Relaxed point defects in GaAlN2 (Pna21)

Each is one defect in a periodic cell, named by the atoms that it adds and removes. Nearby atoms may have rearranged, and its site needn't be the most stable one. Unless it was free, the lattice is the bulk crystal's, which may come from another functional.

One Al vacancy (Al31Ga32N64, net moment 3 μB), relaxed in r2SCAN:
127
Lattice="0 6.2826 -10.1835 0 0 -20.367 -10.889 -12.5651 10.1835" pbc="T T T"
Ga -0.463 5.492 -28.002
N -0.481 5.461 -26.044
Ga -2.264 2.359 -25.462
N -2.243 2.325 -23.507
Ga -5.909 -0.783 -22.907
Al -3.166 0.79 -22.909
Al -0.443 2.364 -22.936
Ga -0.452 5.49 -22.923
N -0.522 2.231 -21.071
N -3.154 0.753 -21.016
N -5.92 -0.813 -20.948
Al -5 -2.356 -20.366
Al -2.272 -0.783 -20.368
Ga -7.706 -3.955 -20.349
Ga -2.278 2.374 -20.342
N -5.021 -2.391 -18.473
N -2.297 -0.75 -18.474
N -7.681 -3.969 -18.4
N -2.254 2.319 -18.396
Al -8.613 -5.498 -17.813
Al -5.889 -3.929 -17.817
Ga -3.185 -2.358 -17.823
Ga -5.9 -0.783 -17.814
Al -3.175 0.782 -17.816
Al -0.464 2.328 -17.827
Ga -0.472 5.521 -17.833
N -8.59 -5.532 -15.926
N -5.868 -3.893 -15.925
N -3.204 -2.321 -15.865
N -5.923 -0.82 -15.856
N -3.15 0.75 -15.925
N -0.433 2.381 -15.925
N -0.486 5.471 -15.858
Al -10.44 -8.637 -15.284
Al -7.717 -7.068 -15.275
Ga -4.983 -5.499 -15.268
Ga -7.703 -3.926 -15.271
Al -4.996 -2.356 -15.273
Al -2.276 -0.788 -15.278
Ga -2.264 2.354 -15.266
N -10.459 -8.67 -13.388
N -7.741 -7.031 -13.387
N -5.017 -2.39 -13.38
N -2.296 -0.755 -13.389
N -4.962 -5.462 -13.31
N -7.683 -3.961 -13.312
N -2.241 2.319 -13.308
Ga -8.638 -8.643 -12.739
Al -8.612 -5.497 -12.732
Al -5.891 -3.927 -12.728
Ga -3.181 -2.357 -12.727
Ga -5.905 -0.785 -12.726
Al -3.166 0.78 -12.726
Al -0.444 2.354 -12.732
Ga -0.457 5.5 -12.729
N -8.448 -8.611 -10.83
N -8.587 -5.521 -10.836
N -5.871 -3.891 -10.834
N -3.215 -2.323 -10.766
N -5.926 -0.823 -10.766
N -0.576 -0.65 -10.83
N -3.155 0.749 -10.831
N -0.423 2.398 -10.837
N -0.477 5.456 -10.768
Ga -10.408 -11.789 -10.164
Al -7.714 -7.036 -10.163
Ga -4.982 -5.493 -10.177
Ga -7.702 -3.918 -10.18
Al -5.004 -2.357 -10.179
Al -2.305 -0.801 -10.16
Ga -2.258 2.354 -10.184
N -7.734 -7.023 -8.282
N -5.019 -2.39 -8.286
N -2.308 -0.753 -8.279
N -10.405 -11.755 -8.216
N -4.965 -5.461 -8.219
N -7.685 -3.96 -8.22
N -2.241 2.319 -8.222
N -10.463 -8.668 -8.092
Ga -8.606 -8.637 -7.651
Al -8.613 -5.493 -7.63
Al -5.892 -3.927 -7.633
Ga -3.187 -2.359 -7.619
Ga -5.906 -0.785 -7.631
Al -3.174 0.788 -7.633
Al -0.449 2.36 -7.637
N -8.638 -8.605 -5.675
N -8.591 -5.532 -5.743
N -5.868 -3.892 -5.741
N -3.204 -2.322 -5.664
N -5.924 -0.821 -5.673
N -3.15 0.751 -5.742
N -0.426 2.392 -5.745
Ga -10.424 -11.783 -5.091
Al -10.441 -8.638 -5.111
Al -7.716 -7.068 -5.09
Ga -4.983 -5.499 -5.084
Ga -7.703 -3.927 -5.091
Al -4.998 -2.355 -5.084
Al -2.276 -0.784 -5.086
N -10.463 -8.672 -3.209
N -7.739 -7.035 -3.197
N -5.02 -2.39 -3.192
N -2.295 -0.749 -3.193
N -10.402 -11.744 -3.138
N -4.962 -5.463 -3.126
N -7.685 -3.967 -3.138
Ga -8.63 -8.641 -2.549
Al -8.614 -5.498 -2.548
Al -5.895 -3.928 -2.543
Ga -3.183 -2.357 -2.54
N -8.589 -5.542 -0.653
N -8.646 -8.604 -0.586
N -5.864 -3.9 -0.649
N -3.203 -2.321 -0.58
Ga -10.404 -11.771 0.015
Al -10.437 -8.637 0.001
Al -7.717 -7.075 0.001
Ga -4.987 -5.502 0.007
N -10.461 -8.673 1.894
N -7.74 -7.034 1.895
N -10.404 -11.735 1.965
N -4.965 -5.464 1.965
Ga -8.627 -8.639 2.549
N -8.645 -8.604 4.507
Ga -10.426 -11.781 5.09
N -10.404 -11.744 7.045
